Relaxed structures from a DFT study of the ligand transfer F* + BCl3 → Cl* + BFCl2, which hands Cl to a top Hf atom (originally bonded to 5 F and 3 O; already with 1 Cl in place of as many F) on fluorinated monoclinic HfO2(-111), with 18.3 F per nm²

They can include metastable forms and reference structures, such as a clean host or a free molecule. Learned potentials proposed many of the starting structures, and made any amorphous part.

A slab (BCl4F47Hf36O48), relaxed in r2SCAN+rVV10 with the first 48 atoms held:
136
Lattice="11.8704 0 0 -4.9449 11.0328 0 0 0 27.5" pbc="T T F"
F 9.338 1.95 6.002
F 3.736 5.632 6
F -1.868 9.308 6
F 6.496 1.331 6.55
F 0.893 5.012 6.549
F 7.156 8.689 6.55
F 2.478 2.904 6.79
F 8.741 6.584 6.793
F 3.136 10.257 6.793
F -0.059 2.375 6.91
F 6.208 6.051 6.912
F 0.603 9.726 6.913
F 7.902 3.656 7.112
F 2.297 7.333 7.113
F -3.308 11.009 7.113
F 10.588 0.273 7.436
F 4.982 3.952 7.436
F -0.624 7.63 7.437
O 4.238 0.622 7.831
Hf 9.644 2.478 7.787
O -1.368 4.301 7.831
Hf 4.039 6.155 7.787
O 4.898 7.978 7.832
Hf -1.566 9.832 7.786
Hf 6.326 0.195 8.047
Hf 0.721 3.875 8.045
Hf 6.986 7.552 8.046
Hf 3.796 2.488 8.232
Hf -1.809 6.166 8.234
Hf 4.457 9.844 8.233
F 8.348 0.873 8.5
F 2.743 4.551 8.499
F -2.862 8.229 8.502
Hf 0.484 0.349 8.714
Hf 6.749 4.027 8.713
Hf 1.143 7.705 8.713
F 1.806 2.053 8.871
O 5.873 2.157 8.941
F 8.072 5.729 8.873
O 0.267 5.835 8.941
F 2.467 9.407 8.875
O 6.533 9.512 8.942
O -0.677 2.062 9.205
O 5.588 5.74 9.205
O -0.017 9.419 9.206
O 8.494 3.226 9.455
O 2.889 6.904 9.455
O -2.716 10.583 9.456
O 3.811 2.915 10.168
O -1.795 6.592 10.172
O 4.472 10.266 10.175
O 6.603 0.204 10.482
O 0.995 3.88 10.473
O 7.262 7.556 10.485
O 0.211 0.249 10.818
O 6.477 3.928 10.816
O 0.872 7.608 10.814
Hf 5.501 1.973 11.087
Hf -0.101 5.649 11.085
Hf 6.164 9.328 11.095
O 4.209 0.419 11.263
Hf -0.297 2.313 11.299
O -1.395 4.097 11.256
Hf 5.976 5.988 11.302
O 4.873 7.775 11.276
Hf 0.368 9.666 11.298
O 9.629 1.683 11.534
Hf 8.532 3.474 11.512
O 4.028 5.363 11.536
Hf 2.924 7.148 11.511
O -1.578 9.037 11.54
Hf -2.68 10.823 11.514
Hf 8.345 0.13 11.718
Hf 2.736 3.812 11.709
Hf -2.867 7.48 11.723
O 1.755 1.856 11.982
O 8.026 5.524 11.996
O 2.425 9.205 11.988
O 7.243 1.903 12.338
O 1.636 5.582 12.325
O -3.962 9.254 12.337
O 4.421 2.861 12.629
O -1.168 6.533 12.639
O 5.092 10.225 12.65
O 0.404 9.917 13.35
O -0.275 2.562 13.357
O 6.01 6.231 13.357
O 2.652 0.054 13.603
O 8.941 3.723 13.596
O 3.303 7.389 13.606
F 0.172 0.066 13.921
O 2.364 3.632 13.851
F 6.423 3.733 13.912
O -3.233 7.284 13.862
F 0.832 7.412 13.929
O 3.03 10.979 13.859
Hf 1.493 1.766 14.072
Hf 7.76 5.419 14.104
Hf 2.154 9.116 14.082
F 5.481 1.226 14.3
F -0.097 4.887 14.347
F 6.166 8.57 14.3
Hf 4.431 3.291 14.566
Hf -1.153 6.964 14.571
Hf 5.114 10.658 14.586
Hf 7.504 1.913 14.724
Hf 1.929 5.594 14.759
Hf -3.684 9.254 14.758
O -1.591 8.833 14.946
O 9.593 1.496 14.973
O 4.012 5.164 14.959
Hf 4.865 6.988 15.027
Hf -0.748 10.662 15.038
Hf -1.414 3.305 15.063
F 3.931 9.169 15.34
F 3.241 1.833 15.374
F -2.329 5.492 15.374
F 0.346 2.128 15.676
F 6.599 5.814 15.698
F 1.004 9.482 15.688
F 8.228 3.461 15.838
F 2.73 7.074 15.916
F -2.87 10.73 15.91
F 5.744 2.882 16.003
F 0.186 6.565 16.011
F 6.494 10.205 15.978
F 7.307 0.792 16.229
F 8.047 8.096 16.247
F 1.787 4.448 16.256
F 4.517 0.152 16.82
F 5.203 7.555 16.806
Cl -1.171 3.734 17.359
Cl 4.248 10.606 18.174
B 5.21 9.422 19.049
Cl 6.938 9.548 19.066
Cl 4.395 8.187 19.955

A slab (BCl4F47Hf36O48), relaxed in r2SCAN+rVV10 with the first 48 atoms held:
136
Lattice="11.8704 0 0 -4.9449 11.0328 0 0 0 27.5" pbc="T T F"
F 9.338 1.95 6.002
F 3.736 5.632 6
F -1.868 9.308 6
F 6.496 1.331 6.55
F 0.893 5.012 6.549
F 7.156 8.689 6.55
F 2.478 2.904 6.79
F 8.741 6.584 6.793
F 3.136 10.257 6.793
F -0.059 2.375 6.91
F 6.208 6.051 6.912
F 0.603 9.726 6.913
F 7.902 3.656 7.112
F 2.297 7.333 7.113
F -3.308 11.009 7.113
F 10.588 0.273 7.436
F 4.982 3.952 7.436
F -0.624 7.63 7.437
O 4.238 0.622 7.831
Hf 9.644 2.478 7.787
O -1.368 4.301 7.831
Hf 4.039 6.155 7.787
O 4.898 7.978 7.832
Hf -1.566 9.832 7.786
Hf 6.326 0.195 8.047
Hf 0.721 3.875 8.045
Hf 6.986 7.552 8.046
Hf 3.796 2.488 8.232
Hf -1.809 6.166 8.234
Hf 4.457 9.844 8.233
F 8.348 0.873 8.5
F 2.743 4.551 8.499
F -2.862 8.229 8.502
Hf 0.484 0.349 8.714
Hf 6.749 4.027 8.713
Hf 1.143 7.705 8.713
F 1.806 2.053 8.871
O 5.873 2.157 8.941
F 8.072 5.729 8.873
O 0.267 5.835 8.941
F 2.467 9.407 8.875
O 6.533 9.512 8.942
O -0.677 2.062 9.205
O 5.588 5.74 9.205
O -0.017 9.419 9.206
O 8.494 3.226 9.455
O 2.889 6.904 9.455
O -2.716 10.583 9.456
O 3.811 2.915 10.169
O -1.795 6.592 10.173
O 4.472 10.267 10.172
O 6.601 0.202 10.478
O 0.996 3.88 10.477
O 7.263 7.556 10.482
O 0.211 0.25 10.817
O 6.477 3.929 10.816
O 0.872 7.608 10.815
Hf 5.502 1.973 11.087
Hf -0.101 5.65 11.087
Hf 6.164 9.327 11.09
O 4.21 0.419 11.265
Hf -0.296 2.312 11.301
O -1.394 4.097 11.259
Hf 5.975 5.987 11.302
O 4.872 7.774 11.27
Hf 0.367 9.666 11.298
O 9.63 1.683 11.534
Hf 8.532 3.472 11.513
O 4.027 5.362 11.539
Hf 2.925 7.149 11.513
O -1.58 9.037 11.539
Hf -2.681 10.824 11.512
Hf 8.342 0.131 11.714
Hf 2.736 3.81 11.712
Hf -2.868 7.481 11.721
O 1.756 1.854 11.986
O 8.028 5.524 11.994
O 2.422 9.208 11.989
O 7.243 1.903 12.333
O 1.638 5.582 12.331
O -3.966 9.255 12.337
O 4.424 2.86 12.633
O -1.169 6.537 12.64
O 5.09 10.223 12.639
O -0.273 2.556 13.359
O 6.013 6.232 13.355
O 0.399 9.908 13.352
O 2.654 0.05 13.598
O 8.941 3.723 13.598
O 3.312 7.405 13.605
F 0.169 0.056 13.93
O 2.364 3.625 13.855
F 6.427 3.73 13.92
O -3.236 7.291 13.862
F 0.833 7.411 13.93
O 3.029 10.98 13.856
Hf 1.492 1.759 14.079
Hf 7.76 5.42 14.099
Hf 2.155 9.115 14.088
F 5.492 1.217 14.305
F -0.101 4.887 14.342
F 6.154 8.576 14.306
Hf 4.436 3.291 14.568
Hf -1.155 6.971 14.572
Hf 5.104 10.658 14.573
Hf 7.506 1.906 14.746
Hf 1.924 5.588 14.758
Hf -3.695 9.253 14.755
O 9.596 1.494 14.978
O 4.008 5.162 14.956
Hf 4.863 6.985 15.034
O -1.606 8.837 14.968
Hf -0.751 10.66 15.031
Hf -1.414 3.306 15.064
F 3.251 1.827 15.367
F -2.335 5.501 15.368
F 3.919 9.194 15.374
F 0.338 2.125 15.68
F 6.602 5.806 15.695
F 1 9.484 15.69
F 8.239 3.453 15.849
F 2.715 7.079 15.904
F -2.913 10.759 15.889
F 5.754 2.867 16.006
F 0.179 6.564 16.01
F 6.439 10.22 16.002
F 7.348 0.771 16.248
F 8.01 8.11 16.249
F 1.786 4.446 16.258
F 4.502 0.147 16.815
F 5.172 7.512 16.818
Cl -1.148 3.79 17.346
Cl 2.025 1.863 18.558
B 1.137 0.399 18.869
Cl 11.272 0.453 19.008
Cl -2.971 9.921 19.065

A slab (Cl2F46Hf36O48), relaxed in r2SCAN+rVV10 with the first 48 atoms held:
132
Lattice="11.8704 0 0 -4.9449 11.0328 0 0 0 27.5" pbc="T T F"
F 9.338 1.95 6.002
F 3.736 5.632 6
F -1.868 9.308 6
F 6.496 1.331 6.55
F 0.893 5.012 6.549
F 7.156 8.689 6.55
F 2.478 2.904 6.79
F 8.741 6.584 6.793
F 3.136 10.257 6.793
F -0.059 2.375 6.91
F 6.208 6.051 6.912
F 0.603 9.726 6.913
F 7.902 3.656 7.112
F 2.297 7.333 7.113
F -3.308 11.009 7.113
F 10.588 0.273 7.436
F 4.982 3.952 7.436
F -0.624 7.63 7.437
O 4.238 0.622 7.831
Hf 9.644 2.478 7.787
O -1.368 4.301 7.831
Hf 4.039 6.155 7.787
O 4.898 7.978 7.832
Hf -1.566 9.832 7.786
Hf 6.326 0.195 8.047
Hf 0.721 3.875 8.045
Hf 6.986 7.552 8.046
Hf 3.796 2.488 8.232
Hf -1.809 6.166 8.234
Hf 4.457 9.844 8.233
F 8.348 0.873 8.5
F 2.743 4.551 8.499
F -2.862 8.229 8.502
Hf 0.484 0.349 8.714
Hf 6.749 4.027 8.713
Hf 1.143 7.705 8.713
F 1.806 2.053 8.871
O 5.873 2.157 8.941
F 8.072 5.729 8.873
O 0.267 5.835 8.941
F 2.467 9.407 8.875
O 6.533 9.512 8.942
O -0.677 2.062 9.205
O 5.588 5.74 9.205
O -0.017 9.419 9.206
O 8.494 3.226 9.455
O 2.889 6.904 9.455
O -2.716 10.583 9.456
O 4.48 10.289 10.137
O 3.781 2.923 10.186
O -1.795 6.533 10.181
O 6.533 0.215 10.451
O 0.978 3.85 10.506
O 7.297 7.555 10.463
O 0.229 0.237 10.777
O 6.471 3.945 10.82
O 0.865 7.607 10.821
Hf 6.179 9.301 11.043
Hf 5.435 2.011 11.13
Hf -0.07 5.622 11.098
O 4.883 7.772 11.153
O 4.167 0.435 11.348
Hf -0.339 2.232 11.289
Hf 5.975 5.994 11.285
Hf 0.355 9.676 11.337
O 9.561 1.685 11.483
Hf 8.506 3.489 11.543
O -1.349 4.036 11.489
O 4.041 5.384 11.542
Hf 2.935 7.172 11.51
Hf -2.704 10.833 11.527
Hf 8.281 0.123 11.613
O -1.594 9.057 11.572
Hf -2.854 7.465 11.708
Hf 2.754 3.821 11.782
O 8.047 5.547 11.99
O 2.401 9.247 11.954
O 1.732 1.896 12.07
O 7.169 1.918 12.314
O 1.681 5.598 12.334
O -3.996 9.274 12.353
O 5.07 10.173 12.52
O -1.138 6.545 12.597
O 4.42 2.923 12.706
O -0.393 1.324 13.269
O 6.045 6.322 13.333
O 0.506 10.063 13.388
O 3.489 7.626 13.494
O 8.58 3.655 13.634
O 8.085 0.062 13.749
O -2.501 10.997 13.712
O -3.178 7.277 13.841
O 2.229 3.574 13.942
F 0.91 7.466 13.909
Hf 1.361 1.684 14.126
Hf 7.73 5.436 14.115
Hf 2.266 9.182 14.108
F -0.041 4.919 14.27
Hf 5.301 10.904 14.286
F 6.303 3.735 14.432
F 5.418 1.393 14.509
Hf 7.639 1.973 14.543
Hf -1.111 6.814 14.541
F 6.264 8.81 14.465
Hf -3.425 9.194 14.693
Hf 4.254 3.314 14.768
O 3.935 5.287 14.794
Hf 1.857 5.582 14.832
O -1.386 8.746 14.828
Hf 4.874 7.089 14.969
O 9.606 1.579 15.076
Hf -0.626 10.659 15.172
F -4.688 10.938 15.231
F 4.071 9.456 15.292
F 3.092 1.696 15.423
F -2.425 5.522 15.408
F 0.164 2.484 15.724
F 6.603 5.96 15.7
F 2.696 7.291 15.72
F 1.106 9.523 15.73
F 0.272 6.531 16.014
F -2.486 10.417 16.126
F 7.241 1.031 16.161
F 8.336 3.337 16.259
F 8.043 8.227 16.273
F 1.943 4.49 16.38
F 4.942 3.242 16.535
Hf 10.211 2.711 16.684
F 5.059 7.584 16.788
F 4.732 0.211 16.907
Cl -1.027 4.526 17.985
Cl 10.22 0.95 18.146
